Relaxed crystal structures

Zn2TaN3 (Cmc21), relaxed in HSE06:
{"group": "Cmc2_1", "cell": {"a": 9.848, "b": 5.758, "c": 5.375}, "sites": [["Ta", "4a", 0, 0.3297, 0], ["Zn", "8b", 0.3279, 0.3386, 0.0097], ["N", "4a", 0, 0.3488, 0.3679], ["N", "8b", 0.3413, 0.3291, 0.3894]]}

CaZn2N2 (P-3m1), relaxed in HSE06:
{"group": "P-3m1", "cell": {"a": 3.448, "c": 5.987}, "sites": [["Ca", "1a", 0, 0, 0], ["Zn", "2d", "1/3", "2/3", 0.6386], ["N", "2d", "1/3", "2/3", 0.2614]]}

Zn2NF (Pna21), relaxed in HSE06:
{"group": "Pna2_1", "cell": {"a": 6.022, "b": 6.627, "c": 5.475}, "sites": [["N", "4a", 0.1016, 0.1291, 0], ["F", "4a", 0.0677, 0.6269, 1.0042], ["Zn", "4a", 0.0329, 0.0897, 0.3333], ["Zn", "4a", 0.093, 0.6531, 0.4139]]}

Zn2TiON2 (P63mc), relaxed in HSE06:
{"group": "P6_3mc", "cell": {"a": 9.788, "c": 5.185}, "sites": [["Ti", "6c", 0.444, 0.556, 0], ["Zn", "6c", 0.1118, 0.8882, 0.012], ["Zn", "6c", 0.2224, 0.7776, 0.5032], ["N", "6c", 0.4504, 0.5496, 0.3683], ["N", "6c", 0.2268, 0.7732, 0.899], ["O", "6c", 0.1099, 0.8901, 0.3972]]}

Zn2TiON2 (Cmc21), relaxed in HSE06:
{"group": "Cmc2_1", "cell": {"a": 9.739, "b": 17.209, "c": 5.235}, "sites": [["Ti", "4a", 0, 0.4432, 0], ["Ti", "8b", 0.6651, 0.7787, 0.0051], ["Zn", "4a", 0, 0.109, 0.0253], ["Zn", "8b", 0.1586, 0.9443, 0.0149], ["Zn", "4a", 0, 0.2166, 0.5079], ["Zn", "8b", 0.317, 0.8826, 0.5207], ["O", "4a", 0, 0.4537, 0.3619], ["N", "8b", 0.6779, 0.7759, 0.3695], ["N", "4a", 0, 0.2293, 0.9065], ["N", "8b", 0.3469, 0.8877, 0.901], ["N", "4a", 0, 0.1107, 0.3956], ["O", "8b", 0.1716, 0.9459, 0.3969]]}

Zn6ScTi2O4N5 (Cmc21), relaxed in HSE06:
{"group": "Cmc2_1", "cell": {"a": 9.824, "b": 17.107, "c": 5.237}, "sites": [["Sc", "4a", 0, 0.4419, 0.0174], ["Ti", "8b", 0.6672, 0.7772, 0.0004], ["Zn", "4a", 0, 0.1123, 0.0131], ["Zn", "8b", 0.1659, 0.9434, 0.015], ["Zn", "4a", 0, 0.2221, 0.504], ["Zn", "8b", 0.322, 0.8834, 0.5192], ["O", "4a", 0, 0.4452, 0.4033], ["N", "8b", 0.6743, 0.7751, 0.3673], ["N", "4a", 0, 0.2267, 0.8975], ["N", "8b", 0.3316, 0.8831, 0.9006], ["O", "4a", 0, 0.1101, 0.3956], ["O", "8b", 0.1653, 0.9458, 0.3987]]}

Zn2ZrON2 (P63mc), relaxed in r2SCAN:
{"group": "P6_3mc", "cell": {"a": 10.161, "c": 5.25}, "sites": [["Zr", "6c", 0.4443, 0.5557, 0], ["Zn", "6c", 0.1083, 0.8917, 0.0066], ["Zn", "6c", 0.2188, 0.7812, 0.505], ["N", "6c", 0.4435, 0.5565, 0.3967], ["N", "6c", 0.2186, 0.7814, 0.8926], ["O", "6c", 0.1086, 0.8914, 0.392]]}

Zn6GaHfTiO4N5 (Cc), relaxed in HSE06:
{"group": "Cc", "cell": {"a": 9.78, "b": 17.223, "c": 5.291, "beta": 90.07}, "sites": [["Hf", "4a", -0.0006, 0.4397, 0.0134], ["Ti", "4a", 0.6681, 0.775, 0.0039], ["Ga", "4a", 0.3347, 0.7763, 0.0057], ["Zn", "4a", 0.0004, 0.1144, 0.0116], ["Zn", "4a", 0.1635, 0.9431, 0.015], ["Zn", "4a", 0.8367, 0.9437, 0.014], ["Zn", "4a", 0.0003, 0.2239, 0.5092], ["Zn", "4a", 0.3088, 0.8793, 0.5254], ["Zn", "4a", 0.6903, 0.8774, 0.5189], ["O", "4a", -0.0004, 0.4495, 0.3923], ["N", "4a", 0.674, 0.7744, 0.3634], ["N", "4a", 0.3255, 0.7756, 0.3733], ["N", "4a", 0.0029, 0.226, 0.8965], ["N", "4a", 0.3332, 0.8856, 0.8965], ["N", "4a", 0.6663, 0.8842, 0.8922], ["O", "4a", -0.001, 0.1105, 0.3918], ["O", "4a", 0.1638, 0.9468, 0.3953], ["O", "4a", 0.8343, 0.9463, 0.3946]]}

Zn7HfTaO4N5 (Cc), relaxed in r2SCAN:
{"group": "Cc", "cell": {"a": 9.797, "b": 17.253, "c": 5.338, "beta": 90.41}, "sites": [["Hf", "4a", -0.0013, 0.4412, 0.016], ["Ta", "4a", 0.6682, 0.7748, 0.0035], ["Zn", "4a", 0.3366, 0.7787, 0.0077], ["Zn", "4a", -0.0002, 0.1118, 0.0116], ["Zn", "4a", 0.1639, 0.9434, 0.0156], ["Zn", "4a", 0.8375, 0.9446, 0.0114], ["Zn", "4a", 0.0001, 0.2223, 0.5104], ["Zn", "4a", 0.3103, 0.8826, 0.5289], ["Zn", "4a", 0.6891, 0.8784, 0.5142], ["O", "4a", 0.001, 0.4483, 0.3937], ["N", "4a", 0.6669, 0.7759, 0.3654], ["N", "4a", 0.3297, 0.7779, 0.3881], ["N", "4a", 0.0071, 0.2209, 0.8901], ["N", "4a", 0.3332, 0.8918, 0.8926], ["N", "4a", 0.667, 0.8856, 0.8845], ["O", "4a", -0.0022, 0.1098, 0.3884], ["O", "4a", 0.1618, 0.9472, 0.3918], ["O", "4a", 0.8326, 0.9466, 0.3889]]}

Zn7HfTaO4N5 (Cc), relaxed in HSE06:
{"group": "Cc", "cell": {"a": 9.864, "b": 17.336, "c": 5.341, "beta": 90.38}, "sites": [["Hf", "4a", -0.0013, 0.4409, 0.0133], ["Ta", "4a", 0.668, 0.7749, 0.0037], ["Zn", "4a", 0.3362, 0.7786, 0.0069], ["Zn", "4a", 0, 0.1119, 0.0117], ["Zn", "4a", 0.1639, 0.9435, 0.0152], ["Zn", "4a", 0.838, 0.9446, 0.0112], ["Zn", "4a", 0, 0.2224, 0.5095], ["Zn", "4a", 0.3089, 0.8822, 0.5288], ["Zn", "4a", 0.6895, 0.8788, 0.5134], ["O", "4a", 0.0023, 0.4495, 0.3897], ["N", "4a", 0.6667, 0.7764, 0.3644], ["N", "4a", 0.3283, 0.7773, 0.3896], ["N", "4a", 0.0082, 0.2214, 0.8918], ["N", "4a", 0.3335, 0.892, 0.8931], ["N", "4a", 0.6667, 0.8851, 0.8859], ["O", "4a", -0.0021, 0.1097, 0.3894], ["O", "4a", 0.1616, 0.9469, 0.3926], ["O", "4a", 0.833, 0.9465, 0.3896]]}

Zn7HfPO4N5 (Cc), relaxed in r2SCAN:
{"group": "Cc", "cell": {"a": 9.596, "b": 16.935, "c": 5.21, "beta": 90.65}, "sites": [["Hf", "4a", 0.0046, 0.437, 0.0176], ["P", "4a", 0.6673, 0.7738, 0.0014], ["Zn", "4a", 0.3339, 0.7748, 0.0042], ["Zn", "4a", 0.0009, 0.1175, 0.0085], ["Zn", "4a", 0.164, 0.9439, 0.0165], ["Zn", "4a", 0.835, 0.9409, 0.0116], ["Zn", "4a", 0.0006, 0.2256, 0.5041], ["Zn", "4a", 0.3055, 0.8766, 0.5318], ["Zn", "4a", 0.6877, 0.8739, 0.5145], ["O", "4a", 0.0058, 0.4488, 0.403], ["N", "4a", 0.665, 0.777, 0.3194], ["N", "4a", 0.3097, 0.7687, 0.3928], ["N", "4a", 0.0244, 0.23, 0.8922], ["N", "4a", 0.3336, 0.8896, 0.9002], ["N", "4a", 0.6683, 0.8693, 0.8934], ["O", "4a", -0.0017, 0.1119, 0.3892], ["O", "4a", 0.1613, 0.946, 0.396], ["O", "4a", 0.8311, 0.9469, 0.3952]]}

Zn7HfPO4N5 (Cc), relaxed in HSE06:
{"group": "Cc", "cell": {"a": 9.663, "b": 16.99, "c": 5.214, "beta": 90.61}, "sites": [["Hf", "4a", 0.0045, 0.4366, 0.0151], ["P", "4a", 0.6671, 0.7743, 0.0015], ["Zn", "4a", 0.3336, 0.7749, 0.0037], ["Zn", "4a", 0.0013, 0.1176, 0.0092], ["Zn", "4a", 0.164, 0.944, 0.0165], ["Zn", "4a", 0.836, 0.9409, 0.012], ["Zn", "4a", 0.0006, 0.2256, 0.5036], ["Zn", "4a", 0.3027, 0.8757, 0.5327], ["Zn", "4a", 0.6878, 0.8743, 0.5133], ["O", "4a", 0.0083, 0.4501, 0.3988], ["N", "4a", 0.665, 0.7773, 0.3188], ["N", "4a", 0.3085, 0.7679, 0.3937], ["N", "4a", 0.0253, 0.2305, 0.8934], ["N", "4a", 0.3337, 0.89, 0.9002], ["N", "4a", 0.6682, 0.8694, 0.8942], ["O", "4a", -0.0014, 0.1119, 0.3905], ["O", "4a", 0.1612, 0.9457, 0.3967], ["O", "4a", 0.8318, 0.9465, 0.3961]]}

Zn6GaHfSnO4N5 (Cc), relaxed in HSE06:
{"group": "Cc", "cell": {"a": 9.881, "b": 17.326, "c": 5.359, "beta": 89.97}, "sites": [["Hf", "4a", -0.0035, 0.4408, 0.0116], ["Sn", "4a", 0.6662, 0.7733, 0.0083], ["Ga", "4a", 0.3333, 0.7765, 0.0083], ["Zn", "4a", -0.0008, 0.1117, 0.0142], ["Zn", "4a", 0.1635, 0.9427, 0.0161], ["Zn", "4a", 0.8378, 0.9441, 0.0175], ["Zn", "4a", -0.0012, 0.2231, 0.5124], ["Zn", "4a", 0.3124, 0.8819, 0.5246], ["Zn", "4a", 0.6931, 0.8797, 0.5249], ["O", "4a", -0.0034, 0.4503, 0.3857], ["N", "4a", 0.6722, 0.7755, 0.3903], ["N", "4a", 0.3344, 0.7795, 0.3698], ["N", "4a", -0.0079, 0.2213, 0.8916], ["N", "4a", 0.3332, 0.8854, 0.8943], ["N", "4a", 0.6661, 0.8886, 0.894], ["O", "4a", -0.0008, 0.1095, 0.3918], ["O", "4a", 0.1642, 0.9471, 0.395], ["O", "4a", 0.8344, 0.9472, 0.394]]}

Zn6GaZrTiO4N5 (Cc), relaxed in HSE06:
{"group": "Cc", "cell": {"a": 9.778, "b": 17.239, "c": 5.289, "beta": 90.07}, "sites": [["Zr", "4a", -0.0009, 0.439, 0.0147], ["Ti", "4a", 0.6686, 0.7747, 0.0037], ["Ga", "4a", 0.3347, 0.7758, 0.0057], ["Zn", "4a", 0.0004, 0.1143, 0.0116], ["Zn", "4a", 0.1633, 0.9431, 0.0154], ["Zn", "4a", 0.8367, 0.9437, 0.014], ["Zn", "4a", 0.0006, 0.2239, 0.509], ["Zn", "4a", 0.3104, 0.8796, 0.5244], ["Zn", "4a", 0.6888, 0.8779, 0.518], ["O", "4a", -0.0004, 0.4484, 0.3988], ["N", "4a", 0.674, 0.7745, 0.3633], ["N", "4a", 0.3261, 0.7758, 0.3732], ["N", "4a", 0.0031, 0.2258, 0.8963], ["N", "4a", 0.3327, 0.8852, 0.897], ["N", "4a", 0.6669, 0.8837, 0.8926], ["O", "4a", -0.0009, 0.1105, 0.392], ["O", "4a", 0.1642, 0.9469, 0.3958], ["O", "4a", 0.8341, 0.9463, 0.3948]]}

Zn12ScHfTi4O7N11 (Pc), relaxed in r2SCAN:
{"group": "Pc", "cell": {"a": 9.847, "b": 17.118, "c": 5.232, "beta": 90.08}, "sites": [["Hf", "2a", 0.003, 0.4408, 0.0176], ["Sc", "2a", 0.8309, 0.2718, -0.0006], ["Ti", "2a", 0.1707, 0.2721, 0], ["Ti", "2a", 0.3347, 0.2188, 0.4999], ["Ti", "2a", 0.6611, 0.2175, 0.5057], ["Ti", "2a", 0.4994, 0.0549, 0.4983], ["Zn", "2a", 0.6629, 0.4445, 0.0181], ["Zn", "2a", 0.3364, 0.4431, 0.0151], ["Zn", "2a", 0.8045, 0.3771, 0.5308], ["Zn", "2a", 0.1898, 0.3771, 0.5215], ["Zn", "2a", 0.4977, 0.3847, 0.5143], ["Zn", "2a", 0.4984, 0.2741, 0.0063], ["Zn", "2a", 0.0004, 0.2191, 0.5097], ["Zn", "2a", 0.0023, 0.1089, 0.0106], ["Zn", "2a", 0.334, 0.1087, 0.002], ["Zn", "2a", 0.664, 0.1079, 0.0035], ["Zn", "2a", 0.168, 0.056, 0.5101], ["Zn", "2a", 0.8325, 0.0552, 0.5106], ["O", "2a", 0.0069, 0.4468, 0.4013], ["O", "2a", 0.6602, 0.445, 0.4008], ["O", "2a", 0.3344, 0.4461, 0.3986], ["O", "2a", 0.4995, 0.3887, 0.8971], ["O", "2a", 0.0001, 0.1081, 0.3935], ["O", "2a", 0.1664, 0.0533, 0.892], ["O", "2a", 0.8357, 0.0548, 0.894], ["N", "2a", 0.8336, 0.3919, 0.9004], ["N", "2a", 0.1684, 0.3836, 0.8969], ["N", "2a", 0.1748, 0.2723, 0.3703], ["N", "2a", 0.8233, 0.2712, 0.4009], ["N", "2a", 0.4967, 0.2735, 0.3963], ["N", "2a", 0.0136, 0.221, 0.8963], ["N", "2a", 0.3283, 0.2212, 0.8669], ["N", "2a", 0.6595, 0.2177, 0.8649], ["N", "2a", 0.3391, 0.112, 0.3925], ["N", "2a", 0.6604, 0.1096, 0.3939], ["N", "2a", 0.498, 0.0492, 0.8659]]}

Zn12InHfTi4O7N11 (Pc), relaxed in r2SCAN:
{"group": "Pc", "cell": {"a": 9.833, "b": 17.089, "c": 5.279, "beta": 90.11}, "sites": [["Hf", "2a", 0.0019, 0.4412, 0.0207], ["In", "2a", 0.8316, 0.2714, 0.0101], ["Ti", "2a", 0.1714, 0.272, 0.0005], ["Ti", "2a", 0.3349, 0.219, 0.4997], ["Ti", "2a", 0.6621, 0.2179, 0.5098], ["Ti", "2a", 0.5, 0.055, 0.4977], ["Zn", "2a", 0.6594, 0.4449, 0.0201], ["Zn", "2a", 0.3339, 0.4431, 0.0161], ["Zn", "2a", 0.8034, 0.3791, 0.5337], ["Zn", "2a", 0.1875, 0.3768, 0.5227], ["Zn", "2a", 0.4955, 0.3847, 0.5162], ["Zn", "2a", 0.4964, 0.2743, 0.009], ["Zn", "2a", 0.0028, 0.2184, 0.512], ["Zn", "2a", 0.0033, 0.1074, 0.0117], ["Zn", "2a", 0.3348, 0.1086, 0.002], ["Zn", "2a", 0.6635, 0.107, 0.0055], ["Zn", "2a", 0.1692, 0.0562, 0.5103], ["Zn", "2a", 0.8327, 0.0554, 0.5123], ["O", "2a", 0.0056, 0.4467, 0.4016], ["O", "2a", 0.6572, 0.4448, 0.3995], ["O", "2a", 0.3319, 0.446, 0.3972], ["O", "2a", 0.4967, 0.3888, 0.8964], ["O", "2a", 0.0007, 0.1076, 0.3915], ["O", "2a", 0.1679, 0.0528, 0.8892], ["O", "2a", 0.8356, 0.0546, 0.893], ["N", "2a", 0.8311, 0.3945, 0.8994], ["N", "2a", 0.1657, 0.3833, 0.8944], ["N", "2a", 0.1753, 0.2722, 0.3679], ["N", "2a", 0.8259, 0.2722, 0.4145], ["N", "2a", 0.4974, 0.2734, 0.3963], ["N", "2a", 0.0164, 0.2189, 0.8927], ["N", "2a", 0.3278, 0.2211, 0.8645], ["N", "2a", 0.6556, 0.2168, 0.8659], ["N", "2a", 0.3399, 0.1123, 0.3901], ["N", "2a", 0.6609, 0.1102, 0.3936], ["N", "2a", 0.4981, 0.0488, 0.8628]]}

Zn12ScZrTi4O7N11 (Pc), relaxed in HSE06:
{"group": "Pc", "cell": {"a": 9.889, "b": 17.116, "c": 5.222, "beta": 90.01}, "sites": [["Sc", "2a", 0.0046, 0.4434, 0.0147], ["Zr", "2a", 0.8319, 0.2747, -0.0013], ["Ti", "2a", 0.1722, 0.275, -0.0004], ["Ti", "2a", 0.3353, 0.22, 0.5002], ["Ti", "2a", 0.6599, 0.2184, 0.5045], ["Ti", "2a", 0.4985, 0.0555, 0.4986], ["Zn", "2a", 0.6646, 0.4451, 0.0136], ["Zn", "2a", 0.3344, 0.4431, 0.0137], ["Zn", "2a", 0.8217, 0.3848, 0.5192], ["Zn", "2a", 0.1802, 0.3813, 0.5181], ["Zn", "2a", 0.4988, 0.387, 0.5134], ["Zn", "2a", 0.4959, 0.2767, 0.0041], ["Zn", "2a", 0.0045, 0.2192, 0.5052], ["Zn", "2a", 0.0028, 0.1087, 0.0105], ["Zn", "2a", 0.3336, 0.1097, 0.0017], ["Zn", "2a", 0.6629, 0.107, 0.0036], ["Zn", "2a", 0.1687, 0.0561, 0.5104], ["Zn", "2a", 0.832, 0.0556, 0.5113], ["O", "2a", 0.0036, 0.4434, 0.402], ["O", "2a", 0.6629, 0.4444, 0.3983], ["O", "2a", 0.3347, 0.4456, 0.3991], ["O", "2a", 0.5003, 0.3892, 0.8973], ["O", "2a", 0.0001, 0.108, 0.3947], ["O", "2a", 0.1666, 0.0536, 0.8937], ["O", "2a", 0.835, 0.055, 0.8962], ["N", "2a", 0.8332, 0.3895, 0.9013], ["N", "2a", 0.1702, 0.3816, 0.9007], ["N", "2a", 0.1779, 0.2721, 0.3689], ["N", "2a", 0.8223, 0.2715, 0.3991], ["N", "2a", 0.4983, 0.2727, 0.3983], ["N", "2a", 0.0112, 0.2224, 0.8964], ["N", "2a", 0.3276, 0.2221, 0.8654], ["N", "2a", 0.6614, 0.2187, 0.8661], ["N", "2a", 0.3406, 0.1127, 0.3962], ["N", "2a", 0.6584, 0.111, 0.3974], ["N", "2a", 0.4977, 0.0483, 0.8649]]}

Zn12ScZrTi4O7N11 (Pm), relaxed in HSE06:
{"group": "Pm", "cell": {"a": 5.651, "b": 3.279, "c": 23.399, "beta": 94.73}, "sites": [["Zr", "1a", 0.6487, 0, 0.9349], ["Sc", "1b", 0.1481, 0.5, 0.9314], ["N", "1a", -0.0046, 0, -0.0128], ["N", "1b", 0.5012, 0.5, -0.0133], ["Zn", "1a", 0.3376, 0, 0.0311], ["Zn", "1b", 0.8552, 0.5, 0.0329], ["O", "1a", 0.3761, 0, 0.1114], ["O", "1b", 0.8754, 0.5, 0.1133], ["Zn", "1a", 0.0546, 0, 0.1476], ["Zn", "1b", 0.552, 0.5, 0.1462], ["N", "1a", 0.0966, 0, 0.2303], ["N", "1b", 0.5654, 0.5, 0.2301], ["Ti", "1a", 0.4163, 0, 0.2559], ["Zn", "1b", 0.9242, 0.5, 0.2569], ["N", "1a", 0.4255, 0, 0.3381], ["N", "1b", 0.9546, 0.5, 0.3454], ["Ti", "1a", 0.118, 0, 0.3664], ["Zn", "1b", 0.616, 0.5, 0.3678], ["N", "1a", 0.1695, 0, 0.4486], ["N", "1b", 0.6408, 0.5, 0.4561], ["Ti", "1a", 0.4934, 0, 0.4779], ["Zn", "1b", 0.9973, 0.5, 0.4776], ["N", "1a", 0.5005, 0, 0.5602], ["N", "1b", 0.0294, 0.5, 0.5659], ["Ti", "1a", 0.1904, 0, 0.5889], ["Zn", "1b", 0.6904, 0.5, 0.5859], ["N", "1a", 0.2242, 0, 0.6695], ["O", "1b", 0.7269, 0.5, 0.6768], ["Zn", "1a", 0.5599, 0, 0.6923], ["Zn", "1b", 0.0721, 0.5, 0.6912], ["O", "1a", 0.5979, 0, 0.7852], ["O", "1b", 0.099, 0.5, 0.7862], ["Zn", "1a", 0.2684, 0, 0.7994], ["Zn", "1b", 0.7685, 0.5, 0.7966], ["O", "1a", 0.3047, 0, 0.8937], ["O", "1b", 0.7967, 0.5, 0.8935]]}
